Relaxed structures from a DFT study of interstitial H in amorphous In-Ga-Zn oxide (In:Ga:Zn = 2:3:1)

They can include metastable forms and reference structures, such as a clean host or a free molecule. Learned potentials proposed many of the starting structures, and made any amorphous part.

A periodic cell (Ga36HIn24O102Zn12, charge +1), relaxed in HSE06:
175
Lattice="12.9229 0 0 0 12.9229 0 0 0 12.9229" pbc="T T T"
Zn 12.591 3.465 0.073
O 7.418 8.42 0.101
O 3.599 2.358 0.18
Ga 2.865 4.079 0.24
H 11.127 0.989 0.42
Zn 6.203 4.497 0.44
O 1.152 4.623 0.499
O 1.757 7.793 0.527
O 8.666 2.664 0.725
Zn 1.206 11.348 0.683
Ga 9.494 4.29 0.794
O 8.071 5.535 0.801
O 6.389 1.137 1.002
Ga 12.153 8.823 1
Zn 10.381 11.584 1.049
Ga 2.906 9.107 1.134
O 5.731 10.974 1.076
O 4.545 8.424 1.152
O 10.469 9.631 1.209
O 3.869 12.696 1.172
O 11.804 2.048 1.292
Ga 7.05 12.289 1.308
O 1.233 0.202 1.454
Ga 2.781 1.185 1.453
Zn 4.748 6.622 1.485
O 3.679 5.077 1.582
O 8.861 12.772 1.644
In 1.085 6.225 1.805
In 6.4 9.123 1.805
Ga 7.327 2.405 1.934
O 12.135 7.195 1.852
O 0.144 10.175 1.914
O 6.106 3.748 2.155
Ga 12.669 0.731 2.279
O 2.565 2.605 2.613
O 9.887 4.418 2.63
O 8.126 9.991 2.631
O 2.886 10.247 2.598
O 11.377 12.36 2.623
Zn 7.861 6.103 2.719
O 6.291 7.208 2.746
Ga 9.657 9.073 2.832
Zn 11.376 3.079 2.872
O 12.763 4.538 2.87
In 4.489 11.56 2.905
In 4.183 3.805 3.206
O 6.51 12.409 3.181
In 11.148 6.072 3.298
O 9.393 7.273 3.318
O 2.095 7.154 3.386
In 9.571 0.32 3.548
O 7.952 1.952 3.621
Ga 12.369 10.699 3.604
O 0.265 1.787 3.694
Ga 1.107 3.457 3.703
O 5.67 9.882 3.879
Zn 2.273 9.137 4.001
O 10.822 9.787 4.109
O 4.208 0.321 4.237
Zn 7.367 10.86 4.203
O 10.559 1.994 4.399
In 6.163 1.075 4.493
O 2.489 4.399 4.484
O 4.71 5.838 4.457
O 7.557 5.199 4.575
In 5.464 7.936 4.584
O 5.42 3.042 4.734
In 8.996 3.489 4.685
Ga 2.911 6.263 4.767
O 12.692 12.117 4.802
O 12.343 6.376 4.914
O 0.595 9.626 4.856
O 8.723 12.058 4.987
O 10.136 5.156 5.282
O 3.543 8.303 5.335
Ga 5.93 4.697 5.359
In 12.46 1.309 5.559
O 0.102 3.541 5.611
In 8.648 6.703 5.647
O 8.626 8.766 5.682
O 2.779 10.998 5.922
In 3.322 0.667 5.995
In 0.391 7.738 6.013
Ga 1.008 11.403 5.966
Ga 11.838 4.976 6.136
In 10.427 9.664 6.199
O 6.671 0.547 6.43
O 2.097 6.203 6.417
O 6.493 7.542 6.365
O 1.343 0.462 6.498
O 8.144 3.238 6.629
O 3.301 2.652 6.795
In 1.776 4.081 6.77
Ga 3.242 9.436 6.827
Ga 8.386 12.231 6.8
O 7.019 10.851 6.997
O 5.526 4.968 7.096
O 11.878 8.626 7.191
Ga 7.459 9.012 7.288
O 9.973 11.33 7.341
O 11.688 1.149 7.464
O 10.934 3.853 7.452
O 12.739 5.907 7.466
O 1.663 8.626 7.518
O 0.018 11.107 7.526
Ga 7.27 1.867 7.586
O 8.703 6.038 7.668
Ga 5.484 11.676 7.748
Ga 9.188 4.271 7.792
O 4.047 12.88 7.786
O 8.69 0.754 8.016
Ga 5.661 6.6 7.962
O 4.556 10.071 7.978
O 4.037 7.48 8.196
Ga 2.335 6.766 8.277
O 9.066 9.006 8.259
Ga 12.12 12.517 8.336
Zn 1.909 1.161 8.366
O 0.869 2.817 8.37
In 4.398 3.577 8.374
Ga 11.972 2.794 8.54
Ga 0.088 9.495 8.488
O 2.632 4.847 8.653
O 6.253 2.7 8.828
O 6.65 7.985 8.884
Ga 9.83 10.604 9.118
Ga 12.414 6.076 9.239
O 6.067 12.646 9.198
In 8.848 7.261 9.429
O 0.682 0.021 9.47
O 8.994 3.766 9.549
Ga 9.674 0.886 9.576
O 3.359 2.029 9.585
O 5.379 5.347 9.635
O 11.459 9.77 9.619
Ga 4.35 0.43 9.73
O 1.059 6.999 9.696
In 4.837 8.92 9.712
O 10.822 12.346 9.657
O 12.387 4.372 9.923
O 10.936 6.874 9.948
O 1.321 9.817 9.917
O 11.09 2.031 10.038
O 8.295 11.139 9.988
In 1.622 3.639 10.232
In 7.055 4.094 10.243
Ga 1.536 11.54 10.507
O 3.29 12.035 10.55
Zn 10.577 4.006 10.713
Ga 7.175 12.568 10.681
O 8.362 1.085 10.831
O 7.965 5.97 10.855
O 3.632 7.672 10.913
Ga 11.099 8.486 10.896
Ga 4.361 5.986 11.069
O 9.283 8.616 11.084
O 5.673 10.182 11.099
In 12.446 0.711 11.251
O 3.111 4.677 11.435
In 1.6 8.294 11.381
O 5.37 0.366 11.455
O 0.662 2.412 11.646
In 7.738 9.92 11.631
O 6.144 3.283 11.906
O 0.436 11.914 11.912
O 12.439 8.552 12.116
In 4.401 11.434 12.326
Ga 7.44 6.749 12.395
O 7.698 11.901 12.43
O 5.604 6.135 12.514
Ga 5.293 1.793 12.563
O 10.852 4.339 12.556
O 2.611 10.257 12.624
O 10.838 0.285 12.673
Zn 8.928 0.933 12.698

A periodic cell (Ga36HIn24O102Zn12, charge +1), relaxed in r2SCAN:
175
Lattice="12.9229 0 0 0 12.9229 0 0 0 12.9229" pbc="T T T"
Zn 12.592 3.467 0.001
O 7.531 8.454 0.049
O 3.515 2.282 0.1
Ga 2.879 4.034 0.169
O 1.183 4.597 0.444
O 1.758 7.738 0.497
Zn 5.875 4.625 0.579
O 8.717 2.625 0.664
Zn 1.195 11.315 0.654
H 11.393 1.366 0.813
Ga 9.501 4.28 0.791
O 8.136 5.573 0.829
Ga 12.075 8.771 0.942
O 6.309 1.167 1.07
O 4.526 8.354 1.116
O 5.743 10.955 1.05
Zn 10.494 11.63 1.061
O 3.832 12.679 1.134
O 11.899 2.101 1.245
Ga 2.879 9.065 1.153
O 10.443 9.622 1.26
Ga 7.046 12.308 1.277
Ga 2.697 1.143 1.401
O 3.961 4.877 1.422
O 1.184 0.11 1.562
O 8.829 12.735 1.649
In 6.396 9.073 1.747
In 1.027 6.188 1.766
O 12.088 7.154 1.84
O 0.151 10.076 1.814
Ga 7.37 2.437 1.868
Zn 4.34 6.692 1.961
O 6.271 3.839 2.266
O 2.56 2.56 2.585
O 9.899 4.31 2.649
O 2.881 10.269 2.564
Zn 7.749 5.976 2.718
O 8.092 9.916 2.71
O 11.278 12.411 2.738
O 12.774 4.466 2.815
O 6.255 7.195 2.759
Ga 0.038 0.151 2.939
Zn 11.407 2.921 2.869
Ga 9.65 9.038 2.884
In 4.492 11.579 2.878
O 2.557 6.857 3.057
In 4.228 3.729 3.215
O 6.501 12.352 3.157
In 11.101 5.988 3.285
O 9.345 7.217 3.376
In 9.539 0.324 3.548
O 7.961 1.93 3.586
Ga 1.142 3.411 3.63
Ga 12.603 10.166 3.618
O 0.233 1.751 3.815
O 5.613 9.885 3.904
O 4.188 0.327 4.245
Zn 2.551 9.424 4.202
O 10.888 9.693 4.163
Zn 7.336 10.826 4.243
O 0.348 11.785 4.336
O 4.766 5.726 4.432
In 6.226 0.996 4.467
O 10.546 2.013 4.486
O 2.498 4.33 4.474
O 0.727 8.983 4.532
O 7.533 5.176 4.598
In 5.539 7.918 4.593
In 8.953 3.475 4.68
Ga 2.98 6.206 4.739
O 5.399 2.943 4.79
O 12.307 6.277 4.898
O 8.525 12.23 5.054
O 10.071 5.134 5.329
O 3.603 8.17 5.317
Ga 5.942 4.607 5.408
O 0.08 3.626 5.622
In 8.63 6.741 5.6
O 8.583 8.852 5.63
In 12.367 1.64 5.732
O 2.766 10.718 5.81
In 3.541 1.055 6.017
In 0.44 7.58 6.023
Ga 1.249 11.695 5.972
Ga 11.753 4.971 6.168
O 1.415 0.61 6.331
In 10.449 9.559 6.272
O 2.144 6.204 6.388
O 6.527 7.57 6.395
O 6.149 0.633 6.532
O 8.024 3.188 6.638
O 3.371 2.902 6.844
In 1.718 4.161 6.828
Ga 3.35 9.26 6.884
Ga 8.526 12.134 6.886
O 7.043 10.93 7.011
O 5.546 5.011 7.119
O 11.97 8.571 7.182
Ga 7.447 9.086 7.274
O 0.076 11.15 7.329
O 10.137 11.332 7.364
O 11.623 1.108 7.534
O 10.881 3.776 7.452
O 12.765 5.822 7.487
O 1.708 8.565 7.53
Ga 7.102 1.825 7.631
O 8.697 6.045 7.649
Ga 5.424 11.865 7.632
Ga 9.112 4.243 7.772
O 3.755 12.906 7.824
O 4.615 10.168 7.913
O 8.58 0.73 7.976
Ga 5.716 6.643 7.976
O 4.068 7.577 8.103
O 9.121 9.033 8.162
O 0.845 2.768 8.337
Ga 11.988 12.386 8.3
Zn 1.862 1.058 8.352
Ga 2.363 6.816 8.354
Ga 0.205 9.533 8.376
In 4.413 3.715 8.491
Ga 11.946 2.812 8.642
O 2.593 4.926 8.705
O 6.226 2.747 8.931
O 6.69 8.065 8.894
O 5.969 12.785 9.136
Ga 12.422 6.073 9.265
Ga 9.795 10.549 9.254
In 8.866 7.3 9.397
O 0.587 12.883 9.411
O 11.597 9.87 9.502
Ga 9.602 0.899 9.561
O 3.3 2.105 9.606
O 8.963 3.781 9.55
O 5.408 5.439 9.63
O 1.03 7.037 9.724
In 4.86 9.024 9.682
O 10.722 12.331 9.683
Ga 4.271 0.496 9.756
O 1.411 9.849 9.833
O 12.342 4.355 9.927
O 10.948 6.945 9.912
O 8.153 11.202 9.867
O 11.015 2.029 10.077
In 1.652 3.566 10.236
In 7.065 4.135 10.357
Ga 1.509 11.566 10.46
O 3.252 12.089 10.578
Ga 7.094 12.644 10.64
Zn 10.505 4.003 10.741
O 8.299 1.148 10.81
O 3.619 7.709 10.79
Ga 11.218 8.58 10.774
O 9.418 8.993 10.827
O 8.068 6.031 10.867
Ga 4.383 6.059 11.095
O 5.656 10.251 11.102
In 12.327 0.64 11.322
O 5.351 0.405 11.446
O 3.165 4.687 11.391
In 1.636 8.364 11.379
O 0.629 2.355 11.603
In 7.729 10.006 11.616
O 0.456 11.879 11.902
O 6.082 3.37 12.019
O 12.458 8.578 12.075
In 4.364 11.446 12.333
O 5.658 6.201 12.432
Ga 7.451 6.732 12.431
O 7.662 11.976 12.381
O 10.865 4.404 12.546
Ga 5.28 1.817 12.578
O 2.599 10.194 12.605
O 10.832 0.158 12.691
Zn 9.048 0.867 12.658

A periodic cell (Ga36HIn24O102Zn12, charge +1), relaxed in HSE06:
175
Lattice="12.9229 0 0 0 12.9229 0 0 0 12.9229" pbc="T T T"
Zn 12.593 3.532 0.001
O 3.526 2.287 0.104
O 7.455 8.418 0.074
Ga 2.88 4.035 0.173
O 1.2 4.628 0.472
O 1.711 7.795 0.494
Zn 5.874 4.6 0.571
O 8.73 2.639 0.697
Zn 1.228 11.338 0.669
H 11.442 1.402 0.828
Ga 9.486 4.301 0.807
O 8.1 5.564 0.841
Ga 12.09 8.779 0.919
O 6.342 1.143 1.028
O 4.498 8.335 1.133
Ga 2.878 9.085 1.14
O 5.73 10.954 1.06
Zn 10.532 11.66 1.058
O 3.837 12.681 1.112
O 11.942 2.14 1.246
O 10.462 9.643 1.232
Ga 7.06 12.29 1.262
Ga 2.713 1.146 1.395
O 3.96 4.872 1.426
O 1.207 0.12 1.607
O 8.841 12.746 1.633
In 6.357 9.064 1.744
In 1.03 6.222 1.761
O 12.098 7.169 1.836
O 0.144 10.097 1.801
Ga 7.366 2.408 1.869
Zn 4.333 6.68 1.995
O 6.217 3.763 2.248
O 2.584 2.551 2.592
O 2.896 10.274 2.569
O 9.921 4.346 2.653
Zn 7.786 6.079 2.718
O 8.076 9.891 2.665
O 11.289 12.468 2.734
O 12.793 4.476 2.832
O 6.234 7.216 2.799
Ga 9.65 9.05 2.831
In 4.508 11.587 2.847
Zn 11.417 2.955 2.861
Ga 0.055 0.157 2.976
O 2.544 6.84 3.059
O 6.501 12.384 3.141
In 4.235 3.727 3.216
In 11.114 6.018 3.284
O 9.37 7.238 3.338
In 9.539 0.331 3.537
O 7.974 1.939 3.59
Ga 1.164 3.409 3.602
Ga 12.605 10.155 3.603
O 0.277 1.749 3.861
O 5.603 9.899 3.896
O 10.877 9.707 4.118
Zn 2.551 9.451 4.222
Zn 7.336 10.833 4.18
O 4.225 0.309 4.264
O 4.745 5.721 4.422
O 0.333 11.769 4.354
In 6.234 1.015 4.476
O 10.551 2.034 4.465
O 2.5 4.312 4.488
O 0.726 8.97 4.505
O 7.535 5.189 4.584
In 5.526 7.953 4.614
In 8.963 3.501 4.661
Ga 2.965 6.205 4.74
O 5.403 2.945 4.803
O 12.291 6.3 4.901
O 8.616 12.118 4.985
O 10.067 5.15 5.343
O 3.592 8.171 5.33
Ga 5.94 4.624 5.385
In 8.623 6.713 5.637
O 8.574 8.787 5.649
In 12.332 1.695 5.727
O 0.065 3.656 5.652
O 2.709 10.688 5.866
In 3.456 1.011 5.968
In 0.393 7.617 6.028
Ga 1.203 11.674 6.002
Ga 11.754 5.008 6.182
In 10.381 9.638 6.198
O 1.404 0.581 6.377
O 2.1 6.204 6.37
O 6.496 7.556 6.399
O 6.573 0.554 6.474
O 8.085 3.236 6.626
O 3.332 2.836 6.843
In 1.738 4.154 6.791
Ga 8.35 12.235 6.809
Ga 3.297 9.215 6.926
O 6.979 10.868 6.998
O 5.524 4.996 7.098
O 11.918 8.679 7.108
Ga 7.441 9.046 7.289
O 9.952 11.339 7.299
O 0.033 11.19 7.378
O 11.666 1.168 7.538
O 10.902 3.823 7.48
O 12.727 5.909 7.493
Ga 7.22 1.875 7.622
O 1.638 8.549 7.561
O 8.681 6.047 7.671
Ga 5.424 11.739 7.692
O 3.937 12.916 7.718
Ga 9.138 4.267 7.79
O 8.657 0.766 8.012
Ga 5.665 6.624 7.967
O 4.532 10.113 7.991
O 4.014 7.541 8.104
O 9.071 9.01 8.211
O 0.851 2.819 8.35
Ga 2.315 6.787 8.338
Zn 1.9 1.146 8.369
In 4.418 3.679 8.448
Ga 0.109 9.553 8.392
Ga 12.095 12.504 8.35
Ga 11.957 2.852 8.661
O 2.6 4.9 8.669
O 6.237 2.73 8.886
O 6.636 8.017 8.897
Ga 9.793 10.627 9.097
O 6.017 12.693 9.157
Ga 12.407 6.085 9.275
O 0.663 0.02 9.442
In 8.829 7.275 9.426
O 11.479 9.823 9.514
Ga 9.648 0.898 9.582
O 3.337 2.061 9.569
O 8.952 3.759 9.551
O 5.37 5.396 9.614
O 10.771 12.337 9.622
Ga 4.337 0.47 9.731
In 4.857 8.975 9.722
O 1.043 6.986 9.755
O 12.343 4.372 9.938
O 10.925 6.917 9.904
O 1.308 9.863 9.857
O 8.232 11.153 9.929
O 11.056 2.032 10.095
In 1.651 3.615 10.221
In 7.041 4.116 10.339
Ga 1.546 11.575 10.467
O 3.304 12.042 10.511
Zn 10.492 4.024 10.743
Ga 7.147 12.593 10.658
O 8.347 1.093 10.842
O 3.6 7.694 10.81
Ga 11.115 8.547 10.8
O 8.02 5.973 10.866
O 9.31 8.717 10.993
Ga 4.368 6.037 11.082
O 5.679 10.208 11.111
O 5.363 0.393 11.433
In 12.395 0.706 11.372
O 3.141 4.677 11.389
In 1.599 8.356 11.364
O 0.664 2.421 11.612
In 7.752 9.946 11.632
O 0.534 11.959 11.915
O 6.086 3.346 12.002
O 12.419 8.573 12.048
In 4.396 11.437 12.307
O 5.637 6.172 12.416
Ga 7.429 6.714 12.419
O 7.657 11.907 12.389
Ga 5.284 1.8 12.569
O 10.841 4.42 12.553
O 2.623 10.218 12.597
O 10.881 0.196 12.69
Zn 9.087 0.89 12.685

A periodic cell (Ga36HIn24O102Zn12, charge +1), relaxed in r2SCAN:
175
Lattice="12.9229 0 0 0 12.9229 0 0 0 12.9229" pbc="T T T"
Zn 12.486 3.52 0.071
O 7.488 8.452 0.078
O 3.502 2.339 0.192
Ga 2.873 4.107 0.259
O 1.123 4.541 0.478
Zn 6.23 4.509 0.473
O 1.829 7.718 0.551
O 8.582 2.68 0.699
Zn 1.224 11.357 0.672
Ga 9.486 4.268 0.802
O 8.058 5.531 0.815
Ga 12.158 8.81 1.027
Zn 10.357 11.51 0.976
O 6.257 1.145 1.084
O 5.703 10.975 1.109
O 1.12 0.333 1.213
O 11.611 2.18 1.207
O 4.578 8.404 1.233
Ga 2.929 9.075 1.164
O 3.764 12.646 1.221
O 10.462 9.566 1.27
Ga 7.019 12.315 1.299
Ga 2.736 1.165 1.543
Zn 4.772 6.592 1.535
O 3.584 5.119 1.647
O 8.814 12.772 1.645
In 1.111 6.176 1.827
In 6.452 9.135 1.819
Ga 7.279 2.398 1.946
O 12.163 7.187 1.887
O 0.162 10.188 1.894
Ga 12.486 0.785 2.01
O 6.072 3.772 2.187
O 9.855 4.43 2.646
O 2.872 10.258 2.589
O 11.355 12.335 2.592
O 2.559 2.564 2.707
Zn 7.901 6.038 2.749
O 6.354 7.186 2.738
O 8.154 9.993 2.709
Zn 11.362 3.083 2.894
O 12.772 4.573 2.893
Ga 9.677 9.056 2.918
In 4.483 11.548 2.961
O 6.51 12.378 3.211
In 4.162 3.799 3.256
In 11.17 6.055 3.333
O 9.399 7.245 3.4
In 9.56 0.292 3.527
O 0.149 1.793 3.515
O 1.988 7.161 3.498
O 7.916 1.934 3.625
Ga 12.369 10.722 3.573
Ga 1.073 3.429 3.737
O 5.693 9.877 3.918
Zn 2.338 9.159 4.009
O 4.16 0.365 4.217
O 10.864 9.774 4.17
Zn 7.379 10.865 4.275
O 10.529 1.969 4.411
O 4.726 5.811 4.449
In 6.147 1.048 4.502
O 2.454 4.408 4.504
O 7.552 5.168 4.598
In 5.519 7.907 4.575
In 8.961 3.434 4.722
O 5.4 3.019 4.787
Ga 2.935 6.245 4.785
O 0.635 9.644 4.813
O 12.721 12.098 4.786
O 12.241 6.368 5.05
O 8.671 12.152 5.063
O 10.104 5.075 5.346
O 3.6 8.289 5.313
In 12.47 1.232 5.43
Ga 5.937 4.668 5.395
O 0.069 3.461 5.585
In 8.663 6.696 5.65
O 8.675 8.787 5.684
O 2.861 11.008 5.811
In 0.518 7.767 5.864
Ga 1.088 11.424 5.931
In 3.382 0.8 6.033
Ga 11.794 4.903 6.197
In 10.552 9.507 6.295
O 1.368 0.476 6.437
O 2.092 6.239 6.425
O 6.549 7.54 6.374
O 6.27 0.541 6.529
O 8.053 3.142 6.664
O 3.262 2.753 6.837
Ga 3.351 9.489 6.767
In 1.661 4.13 6.855
Ga 8.607 12.099 6.894
O 7.133 10.894 7.04
O 5.536 4.993 7.121
O 12.018 8.427 7.234
O 11.631 0.964 7.338
Ga 7.499 9.04 7.288
O 1.783 8.656 7.44
O 10.202 11.268 7.414
O 10.882 3.733 7.493
O 0.099 10.994 7.459
Ga 7.139 1.767 7.635
O 12.844 5.551 7.583
O 8.692 5.989 7.683
Ga 5.527 11.857 7.672
Ga 9.126 4.195 7.8
O 4.677 10.164 7.882
O 3.875 12.902 7.895
O 8.634 0.694 8.002
Ga 5.731 6.621 7.987
O 4.107 7.53 8.173
O 9.164 8.982 8.21
Ga 11.985 12.294 8.221
Ga 2.383 6.841 8.259
Zn 1.839 1.075 8.367
Ga 11.907 2.503 8.385
O 0.787 2.758 8.421
In 4.384 3.636 8.411
Ga 0.243 9.386 8.468
O 2.631 4.914 8.691
O 6.22 2.707 8.889
O 6.718 8.037 8.892
O 6.05 12.767 9.2
Ga 12.501 6.02 9.315
Ga 9.842 10.472 9.282
In 8.895 7.247 9.425
O 0.563 12.856 9.404
Ga 9.595 0.85 9.607
O 3.276 2.101 9.649
O 9.003 3.763 9.586
O 1.039 7.16 9.606
O 11.61 9.772 9.589
O 5.417 5.387 9.658
In 4.836 8.992 9.653
O 10.775 12.315 9.676
Ga 4.298 0.488 9.763
O 10.977 6.859 9.939
O 1.49 9.808 9.86
O 8.245 11.19 9.923
O 11.072 1.997 9.994
In 1.642 3.647 10.223
In 7.072 4.093 10.291
O 12.582 4.473 10.306
Ga 1.528 11.543 10.429
O 3.247 12.116 10.617
Zn 10.655 3.967 10.663
Ga 7.136 12.635 10.722
O 8.347 1.136 10.893
O 7.99 6.017 10.88
O 3.661 7.693 10.886
Ga 11.222 8.48 10.862
O 9.409 8.867 10.905
Ga 4.378 6.014 11.084
O 5.635 10.213 11.09
In 12.172 0.39 11.217
In 1.669 8.351 11.413
O 5.336 0.401 11.483
O 3.131 4.697 11.457
O 0.62 2.186 11.648
In 7.71 9.959 11.591
O 6.063 3.32 11.931
O 0.45 11.777 11.873
O 12.499 8.536 12.142
H 1.288 1.726 12.18
Ga 7.427 6.758 12.427
In 4.374 11.443 12.353
O 7.607 11.895 12.422
O 10.79 4.395 12.513
Ga 5.235 1.821 12.598
O 5.598 6.152 12.553
O 2.621 10.194 12.633
O 10.72 12.848 12.573
Zn 9.164 0.991 12.779

A periodic cell (Ga36HIn24O102Zn12, charge +1), relaxed in HSE06:
175
Lattice="12.9229 0 0 0 12.9229 0 0 0 12.9229" pbc="T T T"
Zn 12.496 3.535 0.083
O 7.415 8.425 0.102
O 3.5 2.339 0.182
Ga 2.874 4.105 0.26
Zn 6.258 4.487 0.451
O 1.132 4.567 0.477
O 1.792 7.759 0.532
O 8.596 2.696 0.735
Zn 1.249 11.373 0.683
Ga 9.487 4.287 0.825
O 8.058 5.537 0.826
Ga 12.157 8.82 1.008
Zn 10.372 11.542 0.967
O 6.28 1.14 1.056
Ga 2.925 9.089 1.142
O 5.691 10.975 1.113
O 11.656 2.193 1.233
O 4.553 8.393 1.239
O 3.774 12.656 1.209
O 1.135 0.326 1.276
O 10.471 9.59 1.256
Ga 7.023 12.309 1.292
Ga 2.746 1.17 1.535
Zn 4.78 6.585 1.529
O 3.6 5.101 1.64
O 8.817 12.786 1.64
In 1.104 6.2 1.803
In 6.415 9.129 1.82
O 12.167 7.199 1.877
O 0.152 10.198 1.889
Ga 12.506 0.799 2.048
Ga 7.275 2.384 1.953
O 6.055 3.744 2.164
O 2.873 10.254 2.588
O 11.354 12.36 2.597
O 2.575 2.568 2.702
O 9.888 4.451 2.656
O 8.135 9.968 2.678
Zn 7.899 6.097 2.75
O 6.327 7.2 2.767
Zn 11.381 3.104 2.908
O 12.796 4.59 2.899
Ga 9.672 9.065 2.882
In 4.486 11.551 2.93
In 4.17 3.796 3.249
O 6.502 12.406 3.196
In 11.182 6.08 3.326
O 2.027 7.148 3.448
O 9.418 7.26 3.374
In 9.551 0.306 3.522
O 0.17 1.805 3.553
O 7.914 1.947 3.634
Ga 12.346 10.743 3.553
Ga 1.089 3.439 3.73
O 5.678 9.886 3.905
Zn 2.299 9.129 3.981
O 10.851 9.787 4.144
Zn 7.37 10.878 4.217
O 4.189 0.323 4.253
O 10.527 1.973 4.401
In 6.147 1.055 4.526
O 2.47 4.393 4.52
O 4.713 5.827 4.456
O 7.559 5.175 4.595
In 5.49 7.933 4.592
In 8.975 3.451 4.71
O 5.407 3.029 4.778
Ga 2.92 6.243 4.769
O 0.622 9.64 4.834
O 12.707 12.104 4.782
O 12.252 6.388 5.032
O 8.718 12.085 5.009
O 3.572 8.325 5.322
In 12.467 1.246 5.443
Ga 5.934 4.687 5.374
O 10.113 5.087 5.354
O 0.07 3.488 5.598
In 8.665 6.673 5.67
O 8.681 8.734 5.72
In 0.471 7.769 5.93
O 2.809 11.047 5.905
Ga 1.02 11.37 5.936
In 3.307 0.646 6.023
Ga 11.812 4.934 6.195
In 10.503 9.582 6.247
O 2.088 6.243 6.408
O 6.522 7.527 6.368
O 1.318 0.455 6.488
O 6.591 0.492 6.479
O 8.117 3.178 6.659
O 3.206 2.646 6.846
In 1.69 4.121 6.818
Ga 3.299 9.485 6.796
Ga 8.471 12.18 6.83
O 7.092 10.843 7.039
O 5.518 4.965 7.106
O 11.951 8.503 7.217
Ga 7.496 8.997 7.303
O 11.651 1.043 7.353
O 10.063 11.289 7.364
O 10.914 3.817 7.54
O 1.725 8.655 7.473
O 0.022 11.021 7.477
Ga 7.23 1.808 7.62
O 12.848 5.65 7.559
O 8.679 6 7.695
Ga 5.556 11.742 7.742
Ga 9.149 4.228 7.815
O 4.064 12.906 7.821
O 4.618 10.112 7.94
O 8.684 0.719 8.034
Ga 5.691 6.593 7.976
O 4.074 7.493 8.187
Ga 2.359 6.815 8.255
O 9.111 8.977 8.276
Ga 12.09 12.422 8.251
Zn 1.875 1.186 8.367
Ga 11.915 2.575 8.421
O 0.79 2.823 8.428
In 4.379 3.574 8.363
Ga 0.148 9.425 8.488
O 2.642 4.879 8.651
O 6.226 2.687 8.846
O 6.679 7.986 8.886
Ga 9.848 10.553 9.153
O 6.1 12.679 9.239
Ga 12.481 6.035 9.302
In 8.862 7.227 9.448
O 0.633 12.907 9.414
Ga 9.632 0.86 9.62
O 3.316 2.05 9.62
O 8.983 3.75 9.583
O 5.387 5.349 9.646
O 1.064 7.098 9.643
O 11.505 9.755 9.619
O 10.838 12.349 9.636
Ga 4.354 0.451 9.739
In 4.841 8.936 9.678
O 10.961 6.848 9.92
O 1.381 9.815 9.886
O 11.093 2.016 10.015
O 8.329 11.157 9.999
In 1.626 3.712 10.211
In 7.043 4.076 10.268
O 12.553 4.475 10.267
Ga 1.562 11.553 10.431
O 3.305 12.044 10.542
Zn 10.624 3.996 10.677
Ga 7.191 12.594 10.747
O 8.388 1.097 10.919
O 7.946 5.965 10.877
O 3.646 7.673 10.902
Ga 11.131 8.456 10.886
Ga 4.375 5.994 11.078
O 9.312 8.613 11.073
O 5.662 10.159 11.093
In 12.204 0.425 11.227
In 1.635 8.333 11.394
O 5.335 0.382 11.482
O 3.114 4.684 11.45
O 0.655 2.227 11.628
In 7.735 9.905 11.609
O 6.074 3.29 11.916
O 0.52 11.862 11.879
H 1.355 1.774 12.114
O 12.46 8.536 12.122
In 4.408 11.421 12.324
Ga 7.43 6.749 12.416
O 7.6 11.837 12.438
O 10.787 4.389 12.53
O 5.592 6.125 12.549
Ga 5.233 1.804 12.589
O 2.64 10.218 12.623
O 10.753 12.883 12.565
Zn 9.192 1.021 12.797
